Relaxed surfaces of GeCd2S4 (I-4)

Miller indices refer to the conventional cell with roughly a = 5.5 Å, c = 10.9 Å. A slab's termination, or an adsorbate's site, needn't be the most stable one. Unless it was free, the lattice is the bulk crystal's, which may come from another functional.

A (001) slab (12 Cd, 6 Ge and 24 S atoms), relaxed in r2SCAN+rVV10 with the first 16 atoms held:
42
Lattice="7.6599 0 0 0 7.6599 0 0 0 30.6045" pbc="T T F"
Cd 5.745 1.915 12.598
Cd 1.915 5.745 12.598
S 0.219 1.717 13.921
S 3.611 2.113 13.921
S 4.049 5.547 13.921
S 7.441 5.943 13.921
Ge 0 0 15.302
Cd 3.83 0 15.302
Cd 0 3.83 15.302
Ge 3.83 3.83 15.302
S 5.943 0.219 16.683
S 5.547 3.611 16.683
S 2.113 4.049 16.683
S 1.717 7.441 16.683
Cd 1.915 1.915 18.006
Cd 5.745 5.745 18.006
Cd 5.745 5.745 8.12
S 3.855 1.606 8.315
S 7.634 2.223 8.315
S 0.379 5.633 8.493
S 3.45 5.857 8.493
Ge 3.756 0.072 9.822
Cd 0.039 0.256 9.825
Cd 3.791 3.574 9.825
Ge 0.074 3.758 9.822
S 5.948 4.034 11.158
S 5.542 7.456 11.158
S 2.105 0.229 11.294
S 1.725 3.601 11.294
S 0.229 5.554 19.311
S 3.601 5.936 19.311
S 4.034 1.713 19.447
S 7.456 2.117 19.447
Ge 0.072 3.903 20.784
Cd 3.573 3.87 20.779
Cd 0.257 7.62 20.779
Ge 3.758 7.587 20.784
S 5.857 4.209 22.112
S 5.633 7.28 22.112
S 2.223 0.025 22.29
S 1.606 3.804 22.29
Cd 5.745 1.915 22.481

A (100) slab (8 Cd, 4 Ge and 16 S atoms), relaxed in r2SCAN+rVV10:
28
Lattice="5.4164 0 0 0 10.8164 0 0 0 25.8014" pbc="T T F"
S 4.04 9.772 6.827
S 1.575 6.543 7.27
Cd 5.402 8.317 8.135
Cd 2.949 10.403 8.822
Ge 2.364 5.795 9.053
S 1.368 4.033 9.874
S 3.987 6.804 10.008
S 4.346 1.369 10.127
S 1.241 9.35 10.311
Ge 0.023 10.792 11.461
Cd 2.736 2.67 11.566
Cd 5.35 5.364 11.604
S 4.053 9.401 12.544
S 1.057 1.327 12.908
S 1.651 6.735 12.893
S 4.072 3.993 13.257
Cd 5.389 8.078 14.236
Cd 2.775 10.772 14.197
Ge 2.685 5.384 14.341
S 1.467 3.942 15.49
S 3.779 6.777 15.674
S 4.137 1.396 15.794
S 1.34 9.441 15.928
Ge 0.344 0.386 16.748
Cd 5.176 4.995 16.979
Cd 2.723 2.908 17.667
S 1.133 1.135 18.531
S 4.084 4.364 18.974

A (112) slab (8 Cd, 4 Ge and 16 S atoms), relaxed in r2SCAN+rVV10 with the first 10 atoms held:
28
Lattice="6.627 0 0 0 7.6599 0 0 0 26.9327" pbc="T T F"
Ge 2.2 0 11.292
Cd 5.514 1.915 11.292
Cd 2.2 3.83 11.292
S 5.613 5.547 13.441
S 2.334 0.219 13.492
S 5.36 2.113 13.798
S 2.106 3.611 13.814
Cd 6.614 0 14.418
Ge 6.614 3.83 14.418
Cd 3.3 5.745 14.418
S 3.561 5.705 7.141
S 3.204 2.31 7.171
S 6.515 3.492 7.273
Ge 4.519 3.827 8.043
Cd 1.382 5.131 8.203
Cd 3.878 0.27 8.253
S 1.208 1.706 10.271
S 4.546 4.025 10.299
S 0.948 5.942 10.572
S 4.324 7.431 10.675
S 3.308 1.653 16.079
S 0.059 4.003 16.652
S 6.447 7.371 16.965
Cd 1.084 1.793 17.149
S 3.235 5.928 17.107
Ge 4.32 0.251 17.497
Cd 4.29 3.56 17.596
S 4.337 1.542 19.278

A (001) slab (16 Cd, 8 Ge and 32 S atoms), relaxed in r2SCAN+rVV10 with the first 18 atoms held:
56
Lattice="7.6599 0 0 0 7.6599 0 0 0 36.0127" pbc="T T F"
Ge 0 0 15.302
Cd 3.83 0 15.302
Cd 0 3.83 15.302
Ge 3.83 3.83 15.302
S 5.943 0.219 16.683
S 5.547 3.611 16.683
S 2.113 4.049 16.683
S 1.717 7.441 16.683
Cd 1.915 1.915 18.006
Cd 5.745 5.745 18.006
S 4.049 1.717 19.33
S 7.441 2.113 19.33
S 0.219 5.547 19.33
S 3.611 5.943 19.33
Cd 0 0 20.71
Ge 3.83 0 20.71
Ge 0 3.83 20.71
Cd 3.83 3.83 20.71
Cd 5.745 5.745 8.079
S 3.854 1.608 8.283
S 7.636 2.222 8.283
S 0.379 5.63 8.452
S 3.451 5.86 8.452
Ge 3.759 0.07 9.786
Cd 0.051 0.25 9.787
Cd 3.779 3.58 9.787
Ge 0.071 3.76 9.786
S 5.943 4.044 11.116
S 5.547 7.445 11.116
S 2.109 0.226 11.262
S 1.721 3.604 11.262
Cd 5.745 1.915 12.516
Cd 1.915 5.745 12.574
S 0.203 1.718 13.9
S 3.627 2.112 13.9
S 4.054 5.547 13.907
S 7.436 5.943 13.907
S 2.113 0.224 22.106
S 1.717 3.606 22.106
S 5.942 4.033 22.113
S 5.548 7.456 22.113
Cd 1.915 5.745 23.438
Cd 5.745 1.915 23.496
S 4.056 5.549 24.751
S 7.434 5.94 24.751
S 0.214 1.718 24.896
S 3.616 2.112 24.896
Ge 3.9 3.9 26.228
Cd 7.409 3.882 26.226
Cd 4.081 7.608 26.226
Ge 7.59 7.59 26.228
S 2.03 4.209 27.561
S 1.8 7.281 27.561
S 6.051 0.024 27.73
S 5.438 3.806 27.73
Cd 1.915 1.915 27.931

A (112) slab (12 Cd, 6 Ge and 24 S atoms), relaxed in r2SCAN+rVV10 with the first 12 atoms held:
42
Lattice="6.627 0 0 0 7.6599 0 0 0 33.1838" pbc="T T F"
S 5.36 2.113 13.798
S 2.106 3.611 13.814
Cd 6.614 0 14.418
Ge 6.614 3.83 14.418
Cd 3.3 5.745 14.418
S 3.4 1.717 16.567
S 0.121 4.049 16.617
S 3.147 5.943 16.924
S 6.52 7.441 16.94
Ge 4.4 0 17.543
Cd 1.087 1.915 17.543
Cd 4.4 3.83 17.543
S 3.572 5.75 7.116
S 3.209 2.355 7.154
S 6.528 3.53 7.23
Ge 4.537 3.87 8.005
Cd 3.887 0.313 8.237
Cd 1.403 5.147 8.184
S 1.224 1.699 10.251
S 4.58 4.085 10.263
S 0.973 5.915 10.568
S 4.343 7.478 10.656
Cd 5.533 1.986 11.257
Cd 2.266 3.806 11.275
Ge 2.208 7.64 11.264
S 5.615 5.548 13.419
S 2.33 0.213 13.469
S 4.519 0.251 19.755
S 1.008 5.618 19.82
S 0.974 2.178 20.038
S 4.27 3.82 20.113
Cd 2.164 0.025 20.68
Ge 2.144 3.938 20.711
Cd 5.417 5.883 21.098
S 5.565 1.75 22.415
S 2.262 4.091 22.95
S 2.036 7.447 23.256
Cd 3.292 1.877 23.366
S 5.437 6.052 23.657
Ge 6.577 0.383 23.868
Cd 6.54 3.663 23.974
S 0.037 1.674 25.637
